Relaxed point defects in Sm4PdO7 (P-1)

Each is one defect in a periodic cell, named by the atoms that it adds and removes. Nearby atoms may have rearranged, and its site needn't be the most stable one. Unless it was free, the lattice is the bulk crystal's, which may come from another functional.

Sm in place of one O atom (O55Pd8Sm33, charge +2, atomic moments summing to 1 μB), loosely relaxed in r2SCAN:
96
Lattice="7.5911 7.1661 0.0038 -8.5989 4.5982 -7.0005 -3.6701 9.7363 6.9988" pbc="T T T"
Sm -5.632 5.991 -6.033
O -4.117 10.721 -5.74
Sm -2.343 7.762 -5.466
O 0.047 11.88 -5.205
Sm -6.02 9.537 -5.112
O -4.604 7.768 -4.919
Sm -2.439 11.435 -4.387
O -8.266 9.426 -4.188
O -1.398 9.427 -4.204
O -5.355 5.236 -3.601
O -4.558 12.407 -3.596
Pd -6.581 12.638 -3.551
Pd -7.303 5.806 -3.524
O -1.671 13.534 -3.545
O -2.466 6.454 -3.367
O -5.724 9.35 -2.816
O 1.15 9.424 -2.777
Sm -4.095 14.579 -2.664
Sm -4.658 7.37 -2.648
Sm 2.148 7.426 -2.532
O -2.437 11.124 -2.149
O -3.221 3.949 -2.047
O -9.448 10.983 -1.957
Sm -1.786 2.119 -1.88
O -0.201 6.919 -1.856
Sm -1.101 9.243 -1.924
Sm -7.904 9.268 -1.861
O -7.085 6.923 -1.796
O -6.339 14.171 -1.817
Sm -4.623 10.855 -1.466
Sm 2.154 11.046 -1.514
Sm -4.103 18.352 -1.444
Sm -1.669 13.056 -1.289
O -2.349 15.285 -1.297
O 3.816 8.265 -1.183
O -3.272 8.55 -1.238
Sm -2.154 5.715 -0.983
Sm -8.276 12.88 -1.044
O -6.889 11.088 -0.791
O -0.807 3.923 -0.683
O -0.109 10.988 -0.688
O -4.687 5.925 -0.577
O -3.979 13.015 -0.638
O -10.666 13.131 -0.572
O -6.277 18.286 -0.603
O 2.307 5.838 -0.488
Pd -12.177 14.326 -0.003
Pd -5.443 14.301 -0.02
Pd 1.417 14.332 0.037
Pd 0.75 6.928 0.164
O -0.933 8.07 0.505
O 6.151 8.363 0.572
O -6.935 15.515 0.615
O -0.012 15.663 0.598
O 1.611 3.156 0.665
O 2.326 10.351 0.709
O -3.826 17.573 0.67
O -4.547 10.397 0.82
Sm -3.211 8.541 1.013
Sm -2.5 15.748 0.967
Sm 3.841 8.554 1.053
O -1.765 13.493 1.143
O -2.473 6.039 1.23
Sm -0.372 11.92 1.241
O -8.237 12.846 1.259
Sm -0.589 3.181 1.502
Sm 0.502 9.316 1.53
Sm -6.913 10.658 1.457
O -4.48 14.495 1.785
O 2.389 14.538 1.838
Sm -3.72 12.248 1.885
Sm 3.245 12.179 1.892
Sm -2.809 19.293 1.9
O -1.806 10.41 1.972
O 4.752 10.39 2.097
O -1.47 17.433 2.184
Sm -6.872 14.084 2.677
Sm -0.968 6.643 2.791
O -5.791 12.102 2.849
Sm 0.025 14.466 2.801
O 1.028 12.147 2.862
O -2.932 7.935 3.45
Pd -4.866 8.518 3.516
O -2.193 15.052 3.479
Pd -4.177 15.606 3.491
O -0.014 8.644 3.579
O 0.8 16.352 3.624
O -3.183 11.973 4.132
O 3.62 12.073 4.196
Sm -2.099 9.994 4.303
O -0.01 13.776 4.924
Sm 1.412 11.917 5.145
O -4.533 9.569 5.21
Sm -2.26 13.633 5.484
O -0.546 10.816 5.707
Sm 1.005 15.546 6.055

Sm in place of one O atom (O55Pd8Sm33, charge +4, atomic moments summing to 0.8 μB), loosely relaxed in r2SCAN:
96
Lattice="7.5911 7.1661 0.0038 -8.5989 4.5982 -7.0005 -3.6701 9.7363 6.9988" pbc="T T T"
Sm -5.592 5.973 -5.969
O -4.081 10.778 -5.737
O -0.039 11.924 -5.155
Sm -5.911 9.564 -5.109
O -4.537 7.802 -4.867
Sm -2.413 11.476 -4.324
O -1.363 9.471 -4.177
O -4.644 12.575 -3.614
O -5.405 5.341 -3.52
Pd -7.359 5.905 -3.496
O -1.723 13.627 -3.451
Pd -0.475 5.826 -3.395
O -2.445 6.343 -3.419
O -5.752 9.479 -2.796
Sm -4.704 7.468 -2.633
Sm -3.914 14.648 -2.635
O 1.14 9.152 -2.366
O -3.394 3.779 -2.121
O -2.587 11.13 -2.1
O -9.333 11.163 -2.088
Sm -1.832 2.065 -1.915
Sm -1.26 9.31 -1.894
O -7.069 7.015 -1.809
Sm -7.918 9.377 -1.82
O -6.269 14.168 -1.728
Sm 1.98 11.209 -1.561
Sm -4.835 11.262 -1.553
O -0.258 6.743 -1.537
Sm -3.994 18.199 -1.467
O -3.076 8.13 -1.237
O -2.335 15.526 -1.247
Sm -2.41 5.627 -1.133
O 3.7 8.027 -1.08
Sm -8.298 13.006 -1.008
Sm -1.501 12.964 -1.022
O -0.175 11.148 -0.758
O -0.925 3.811 -0.714
O -6.991 11.141 -0.668
O -6.203 18.254 -0.621
O -4.663 5.846 -0.467
O -10.75 13.041 -0.522
O -3.824 13.173 -0.532
O 1.932 5.963 -0.184
Sm 1.236 8.206 -0.223
Pd -12.216 14.303 0.025
Pd 1.452 14.314 0.023
Pd -5.347 14.373 0.051
Pd -0.022 5.871 0.414
O -0.048 15.563 0.545
O 6.184 8.4 0.583
O -0.758 8.684 0.6
O -4.511 10.43 0.584
O -6.883 15.553 0.608
O 1.641 3.179 0.707
O 2.183 10.142 0.688
O -3.77 17.538 0.714
Sm -3.179 8.62 0.967
Sm -2.458 15.748 0.993
O -2.045 6.105 1.08
Sm 4.004 8.652 1.13
O -8.505 13.299 1.235
O -1.407 12.951 1.288
Sm -6.665 10.379 1.44
Sm -0.539 3.176 1.499
Sm -0.176 10.77 1.531
Sm -5.965 17.478 1.543
O 2.462 14.526 1.793
Sm -2.858 19.357 1.813
Sm -3.588 12.195 1.893
Sm 3.268 12.201 1.913
O -4.373 14.555 1.855
O -1.363 17.592 2.037
O 4.81 10.507 2.078
O -2.286 10.352 2.197
O 0.367 5.235 2.379
Sm -6.876 14.015 2.633
Sm 0.033 14.087 2.684
Sm -0.84 7.183 2.782
O -5.801 12.028 2.774
O 1.138 12.135 2.835
Pd 1.963 8.58 3.382
O -2.939 7.844 3.455
Pd -4.862 8.429 3.502
O 0.004 9.172 3.54
O -2.169 15.017 3.462
O 0.803 16.201 3.538
Sm -1.281 17.016 4.124
O -3.272 12.001 4.242
O 3.628 12.03 4.19
Sm -2.215 10.008 4.42
O -0.049 13.781 4.971
O -4.588 9.508 5.222
Sm 1.408 11.892 5.156
Sm -2.288 13.583 5.52
O -0.591 10.854 5.787
Sm 1.073 15.49 6.051

Sm in place of one Pd atom (O56Pd7Sm33, charge +1), loosely relaxed in r2SCAN:
96
Lattice="7.5911 7.1661 0.0038 -8.5989 4.5982 -7.0005 -3.6701 9.7363 6.9988" pbc="T T T"
O -4.091 10.697 -5.783
Sm -2.372 7.87 -5.517
O -0.12 11.983 -5.222
Sm -6.033 9.621 -5.12
O -4.65 7.784 -4.926
Sm -2.492 11.535 -4.363
O -1.432 9.509 -4.197
O -8.264 9.245 -4.082
Sm -7.399 6.674 -3.919
O -5.403 5.418 -3.557
Pd -0.486 5.883 -3.486
O -2.447 6.453 -3.466
O -4.713 12.451 -3.532
Pd -6.655 13.018 -3.487
O -1.876 13.571 -3.359
O -5.714 9.377 -2.784
O 1.168 9.483 -2.8
Sm -4.539 7.439 -2.62
Sm 2.188 7.436 -2.641
Sm -3.948 14.565 -2.626
O -3.273 3.967 -2.056
O -9.369 11.09 -2.061
O -2.544 11.098 -2.088
Sm -1.805 2.129 -1.902
Sm -1.06 9.335 -1.901
O -0.181 7.023 -1.813
O -6.365 14.155 -1.812
O -7.044 6.952 -1.711
Sm -7.932 9.325 -1.73
Sm -4.767 11.091 -1.508
Sm 2.051 11.212 -1.536
Sm -4.034 18.254 -1.488
O -2.974 8.214 -1.202
O 3.838 8.156 -1.239
O -2.325 15.399 -1.18
Sm -2.2 5.801 -1.047
Sm -8.353 12.908 -1.041
Sm -1.523 12.934 -0.986
O -0.803 3.998 -0.835
O -0.147 11.118 -0.675
O -6.239 18.295 -0.694
O -6.976 11.143 -0.634
O -10.773 13.115 -0.62
O -3.937 13.073 -0.575
O 2.202 5.849 -0.533
O -4.583 5.978 -0.527
Pd 0.713 7.105 0.027
Pd -6.102 7.21 0.046
Pd -5.41 14.331 0.002
O -6.877 15.599 0.55
O 6.105 8.487 0.575
O 2.285 10.358 0.618
O -0.021 15.595 0.623
O -0.793 8.309 0.655
O -4.545 10.383 0.689
O -3.826 17.575 0.694
O 1.472 3.083 0.867
Sm -9.194 15.621 0.884
Sm 3.638 8.505 0.992
Sm -3.181 8.627 1.02
Sm -2.459 15.737 1.053
O -2.117 5.641 1.247
O -8.508 13.339 1.203
O -1.669 13.328 1.237
Sm -0.967 3.539 1.339
Sm 0.111 10.339 1.49
Sm -6.756 10.412 1.549
O -4.466 14.518 1.816
O 2.486 14.479 1.821
O 1.623 7.259 1.861
Sm 3.233 12.138 1.86
Sm -3.602 12.21 1.885
Sm -2.878 19.392 1.888
O 4.559 10.277 2.114
O -2.131 10.407 2.056
O -1.412 17.575 2.107
Sm -0.729 6.829 2.698
Sm -6.899 14.103 2.688
Sm -0.033 14.063 2.653
O 1.027 12.035 2.772
O -5.837 12.088 2.811
O -2.885 7.852 3.373
Pd -4.863 8.417 3.486
O -2.2 15.053 3.507
O 0.765 16.132 3.53
O -0.024 8.955 3.564
O -3.233 11.992 4.183
O 3.632 12.022 4.181
Sm -2.191 9.972 4.312
O -0.031 13.691 4.911
Sm 1.427 11.902 5.079
O -4.605 9.571 5.15
Sm -2.238 13.549 5.537
O -0.604 10.889 5.689
Sm 0.981 15.519 5.956
Pd -3.678 9.756 6.975

Pd in place of one O atom (O55Pd9Sm32, charge +2), loosely relaxed in r2SCAN:
96
Lattice="7.5911 7.1661 0.0038 -8.5989 4.5982 -7.0005 -3.6701 9.7363 6.9988" pbc="T T T"
Pd -1.018 11.757 -6.977
Pd -4.646 8.124 -6.537
O -6.684 7.819 -6.097
O -4.17 10.883 -5.75
Sm -6.155 9.924 -5.054
O -0.139 11.846 -5.126
Sm -2.491 11.448 -4.328
O -1.456 9.391 -4.202
O -8.32 9.554 -4.191
O -5.355 5.401 -3.641
Pd -7.345 5.873 -3.507
O -4.701 12.549 -3.523
Pd -0.51 5.844 -3.445
O -2.514 6.395 -3.407
O -1.723 13.544 -3.436
O -5.62 9.394 -2.894
O 1.161 9.441 -2.791
Sm -4.628 7.385 -2.577
Sm 2.202 7.416 -2.628
Sm -3.917 14.604 -2.611
O -9.488 11.065 -2.065
O -2.533 11.096 -2.076
O -3.223 3.949 -2.018
Sm -7.958 9.27 -1.887
Sm -1.084 9.311 -1.855
Sm -1.769 2.172 -1.849
O -7.052 7.002 -1.829
O -0.248 7.002 -1.803
O -6.408 14.14 -1.768
Sm -4.761 11.089 -1.497
Sm 2.105 11.09 -1.47
Sm -4.111 18.346 -1.495
O -3.056 8.226 -1.219
O 3.832 8.227 -1.203
O -2.261 15.316 -1.219
Sm -8.365 12.819 -1.061
Sm -2.189 5.755 -0.96
Sm -1.494 12.914 -1.014
O -7.002 11.058 -0.736
O -0.102 11.111 -0.666
O -0.74 3.948 -0.592
O -4.655 5.96 -0.642
O 2.163 5.954 -0.58
O -3.929 13.087 -0.58
O -10.73 13.145 -0.52
O -6.372 18.236 -0.448
Pd -6.136 7.181 -0.004
Pd 0.685 7.209 -0.013
Pd -5.449 14.293 0.028
O -0.804 8.431 0.582
O 6.128 8.425 0.592
O -0.016 15.582 0.595
O -3.756 17.511 0.622
O -4.582 10.399 0.683
O 2.343 10.443 0.699
O -6.985 15.48 0.65
Sm -9.421 15.322 0.897
Sm -3.203 8.582 1.008
Sm 3.739 8.643 1.046
Sm -2.399 15.651 1.02
O -2.419 6.165 1.233
O -8.467 13.131 1.233
O -1.633 13.295 1.232
Sm -6.798 10.433 1.506
Sm 0.102 10.392 1.505
Sm -0.57 3.199 1.571
Sm -5.743 17.307 1.569
O 1.647 7.493 1.769
O -4.473 14.545 1.819
O 2.38 14.506 1.823
Sm -3.6 12.198 1.884
Sm 3.27 12.213 1.927
Sm -2.856 19.268 1.916
O -2.15 10.399 2.068
O 4.811 10.447 2.126
O -1.441 17.482 2.114
Sm -0.832 6.932 2.666
Sm -6.906 14.031 2.702
Sm 0.001 14.077 2.654
O -5.818 12.053 2.833
O 1.031 12.053 2.819
O -2.958 7.906 3.465
Pd 1.938 8.493 3.517
O -2.232 15.033 3.524
Pd 2.673 15.624 3.507
O 0.724 16.191 3.545
O -0.038 8.98 3.582
O -3.242 12.037 4.207
Sm -2.212 10.014 4.307
O 3.607 12.03 4.258
O -0.002 13.752 4.9
Sm 1.364 11.844 5.105
O -4.597 9.562 5.198
Sm -2.212 13.612 5.535
O -0.657 10.874 5.688
Sm 0.947 15.64 6

Pd in place of one O atom (O55Pd9Sm32, charge +4), loosely relaxed in r2SCAN:
96
Lattice="7.5911 7.1661 0.0038 -8.5989 4.5982 -7.0005 -3.6701 9.7363 6.9988" pbc="T T T"
Pd -4.727 8.331 -6.931
Sm -5.712 5.692 -6.097
O -0.142 11.934 -5.178
O -4.377 8.34 -4.947
Sm -6.232 9.807 -4.941
O -8.344 9.458 -4.25
O -1.426 9.468 -4.184
Sm -2.448 11.485 -4.215
O -4.65 12.382 -3.719
O -5.36 5.472 -3.65
Pd -7.34 5.925 -3.52
Pd -0.494 5.892 -3.481
Pd -6.6 13.023 -3.525
O -1.733 13.539 -3.453
O -2.467 6.421 -3.426
O -5.773 9.48 -2.765
O 1.149 9.524 -2.822
Sm -4.612 7.513 -2.68
Sm 2.168 7.537 -2.68
Sm -3.911 14.589 -2.637
O -3.242 4.004 -2.079
O -9.46 11.1 -2.098
Sm -1.798 2.24 -1.964
O -2.528 11.126 -2.008
O -7.068 7.022 -1.833
O -0.183 6.988 -1.794
Sm -7.972 9.304 -1.823
Sm -1.053 9.336 -1.843
O -6.296 14.115 -1.824
Sm 1.248 4.131 -1.536
Sm -4.783 11.121 -1.451
Sm 2.082 11.21 -1.523
Sm -4.048 18.349 -1.523
O 3.815 8.347 -1.296
O -3.028 8.248 -1.249
O -2.307 15.351 -1.237
Sm -8.351 12.896 -1.079
Sm -2.245 5.814 -0.995
Sm -1.479 12.959 -0.977
O -4.631 6.021 -0.661
O -7.012 11.105 -0.674
O -0.1 11.153 -0.671
O -0.846 3.893 -0.575
O -3.926 13.117 -0.591
O -10.734 13.203 -0.583
O 2.361 6.08 -0.485
O -6.463 18.385 -0.503
Pd -6.127 7.205 -0.023
Pd 0.759 7.22 0.005
Pd -5.415 14.334 0.015
Pd -4.742 21.426 0
O 1.894 3.327 0.637
O 5.77 7.877 0.623
O -0.752 8.431 0.575
O -6.943 15.546 0.619
O -0.033 15.583 0.605
O -3.785 17.585 0.6
O -4.569 10.408 0.688
O 2.333 10.533 0.67
Sm -3.18 8.606 0.983
Sm 3.612 8.759 0.968
Sm -2.428 15.726 1.005
O -2.408 6.19 1.22
O -8.509 13.259 1.204
O -1.627 13.324 1.253
Sm -6.775 10.432 1.497
Sm 0.09 10.445 1.493
Sm -0.6 3.15 1.552
Sm -5.831 17.399 1.588
O 1.725 7.423 1.765
O 2.387 14.522 1.806
O -4.451 14.565 1.808
Sm -3.587 12.22 1.865
Sm 3.283 12.267 1.906
Sm -2.876 19.34 1.873
O -2.134 10.425 2.064
O 4.811 10.415 2.067
O -1.429 17.563 2.083
Sm -0.826 6.947 2.64
Sm -6.9 14.086 2.65
Sm -0.032 14.089 2.67
O -5.812 12.093 2.796
O 1.027 12.094 2.837
O -2.918 7.952 3.435
Pd -4.877 8.464 3.471
O 0.048 8.975 3.524
O -2.188 15.133 3.479
O 0.74 16.169 3.584
O 3.648 12.031 4.23
O -3.201 12.12 4.21
Sm -2.173 10.074 4.311
O -4.529 9.629 5.116
Sm 1.437 11.766 5.058
O -0.086 13.686 5.053
O -0.496 10.717 5.702
Sm 1.007 15.866 5.852

Pd in place of one O atom (O55Pd9Sm32, charge +3, atomic moments summing to 0.9 μB), loosely relaxed in r2SCAN:
96
Lattice="7.5911 7.1661 0.0038 -8.5989 4.5982 -7.0005 -3.6701 9.7363 6.9988" pbc="T T T"
Pd -1.027 11.753 -6.971
Pd -4.627 8.166 -6.767
O -6.619 7.85 -6.191
O -4.116 10.652 -5.734
Sm -6.178 9.91 -5.052
O -0.142 11.863 -5.125
Sm -2.5 11.438 -4.307
O -1.442 9.403 -4.189
O -8.326 9.522 -4.202
O -5.354 5.444 -3.659
O -4.686 12.512 -3.563
Pd -7.349 5.889 -3.506
Pd -0.518 5.875 -3.457
O -2.513 6.428 -3.421
O -1.73 13.545 -3.425
O -5.62 9.379 -2.903
O 1.165 9.46 -2.792
Sm 2.204 7.446 -2.636
Sm -3.908 14.583 -2.611
Sm -4.639 7.382 -2.522
O -9.483 11.059 -2.077
O -2.538 11.1 -2.054
O -3.228 3.974 -2.026
Sm -1.777 2.19 -1.86
Sm -7.965 9.262 -1.892
O -7.058 6.997 -1.808
O -0.24 7.006 -1.8
Sm -1.08 9.319 -1.843
O -6.372 14.116 -1.773
Sm 1.352 3.995 -1.486
Sm -4.772 11.086 -1.487
Sm 2.103 11.093 -1.46
Sm -4.096 18.329 -1.515
O -3.043 8.213 -1.201
O 3.839 8.246 -1.205
O -2.265 15.314 -1.212
Sm -8.374 12.827 -1.071
Sm -2.201 5.778 -0.954
Sm -1.493 12.917 -0.999
O -7.004 11.042 -0.734
O -0.099 11.12 -0.661
O -0.772 3.947 -0.575
O -4.665 5.956 -0.613
O 2.197 6.003 -0.574
O -3.966 13.102 -0.561
O -10.752 13.131 -0.512
O -6.355 18.223 -0.521
Pd 0.693 7.223 -0.011
Pd -5.459 14.328 0.04
Pd 1.443 14.341 0.031
O -0.804 8.429 0.587
O 6.083 8.376 0.612
O -0.023 15.565 0.641
O -3.767 17.518 0.628
O -4.578 10.398 0.686
O 2.345 10.426 0.703
O -7.012 15.54 0.69
Sm -9.429 15.317 0.891
Sm -3.201 8.589 1.024
Sm 3.717 8.649 1.046
Sm -2.403 15.66 1.02
O -2.423 6.161 1.239
O -8.467 13.155 1.227
O -1.638 13.299 1.249
Sm -6.794 10.435 1.5
Sm 0.091 10.395 1.507
Sm -0.608 3.174 1.578
Sm -5.738 17.363 1.556
O 1.658 7.468 1.771
O 2.372 14.496 1.844
O -4.48 14.558 1.824
Sm -3.606 12.199 1.889
Sm 3.273 12.213 1.915
Sm -2.851 19.284 1.91
O -2.15 10.406 2.082
O 4.802 10.429 2.115
O -1.439 17.5 2.108
Sm -0.832 6.92 2.662
Sm -6.902 14.05 2.698
Sm -0.026 14.075 2.689
O -5.819 12.059 2.839
O 1.02 12.061 2.825
O -2.957 7.921 3.468
Pd 1.953 8.464 3.51
O -2.229 15.063 3.516
Pd 2.672 15.625 3.51
O -0.015 8.96 3.554
O 0.712 16.173 3.563
O 3.624 12.005 4.237
O -3.222 12.057 4.227
Sm -2.204 10.019 4.32
O -0.029 13.706 5.019
Sm 1.407 11.763 5.054
O -4.578 9.59 5.185
O -0.549 10.705 5.696
Sm 0.981 15.72 5.981

Pd in place of one Sm atom (O56Pd9Sm31, charge -1), loosely relaxed in r2SCAN:
96
Lattice="7.5911 7.1661 0.0038 -8.5989 4.5982 -7.0005 -3.6701 9.7363 6.9988" pbc="T T T"
Pd -8.558 4.58 -6.963
O -4.122 10.715 -5.768
Sm -2.337 7.784 -5.492
Sm -6.063 9.628 -5.112
O -0.221 11.757 -5.074
O -4.603 7.829 -4.879
Sm -2.479 11.449 -4.327
O -1.474 9.394 -4.155
O -8.301 9.483 -4.225
Pd -7.324 5.823 -3.555
O -4.691 12.525 -3.536
O -1.726 13.555 -3.468
O -5.402 5.196 -3.446
O -2.495 6.413 -3.447
O -5.687 9.423 -2.813
O 1.139 9.382 -2.779
Sm -4.683 7.358 -2.654
Sm -3.911 14.608 -2.675
Sm 2.182 7.363 -2.622
O -9.397 11.14 -2.086
O -2.526 11.104 -2.056
O -3.249 3.957 -2.049
Sm -1.811 2.167 -1.891
O -7.054 6.994 -1.852
Sm -7.926 9.329 -1.888
Sm -1.088 9.286 -1.852
O -0.241 6.958 -1.796
O -6.38 14.214 -1.835
Sm 2.101 11.024 -1.468
Sm -4.775 11.079 -1.492
Sm -4.045 18.295 -1.504
O -2.297 15.385 -1.261
O -3.071 8.2 -1.214
O 3.795 8.245 -1.204
Sm -1.465 12.936 -1.059
Sm -2.227 5.757 -0.996
Sm -8.387 13 -0.967
O -6.98 11.166 -0.788
O -0.118 11.11 -0.665
O -6.253 18.3 -0.671
O -0.799 3.937 -0.647
O -4.675 5.89 -0.552
O 2.197 5.892 -0.563
O -3.942 13.12 -0.607
O -10.726 13.082 -0.537
Pd -6.138 7.199 -0.017
Pd 0.715 7.153 0.016
Pd -5.454 14.322 -0.03
O -0.015 15.658 0.54
O -0.761 8.421 0.592
O 6.105 8.363 0.597
O -6.969 15.534 0.624
Pd -8.875 16.406 0.572
O 1.685 3.155 0.677
O -4.602 10.42 0.695
O 2.309 10.361 0.745
O -3.829 17.54 0.657
Sm -3.214 8.584 1.021
Sm 3.712 8.564 1.048
Sm -2.474 15.679 0.992
O -2.399 6.17 1.23
O -1.629 13.297 1.192
O -8.249 12.701 1.277
Sm -0.553 3.131 1.513
Sm 0.078 10.429 1.513
Sm -6.925 10.631 1.463
O 1.664 7.34 1.824
O -4.476 14.529 1.767
O 2.385 14.521 1.814
Sm -3.624 12.202 1.88
Sm 3.263 12.197 1.87
Sm -2.864 19.314 1.898
O -2.164 10.397 2.088
O 4.78 10.411 2.064
O -1.52 17.409 2.144
Sm -7.042 14.107 2.644
Sm -0.007 14.157 2.605
Sm -0.765 6.914 2.655
O -5.819 12.13 2.828
O 1.019 12.112 2.784
O -2.947 7.925 3.461
Pd -4.915 8.493 3.491
Pd 1.937 8.473 3.508
O -2.25 15.002 3.475
Pd -4.206 15.577 3.503
O 0.725 16.237 3.541
O -0.03 9.028 3.557
O -3.254 12.002 4.191
O 3.622 12.028 4.191
Sm -2.211 10 4.356
O -0.028 13.771 4.854
Sm 1.373 11.946 5.075
O -4.584 9.579 5.195
Sm -2.247 13.598 5.489
O -0.626 10.889 5.769
Sm 0.991 15.546 5.99
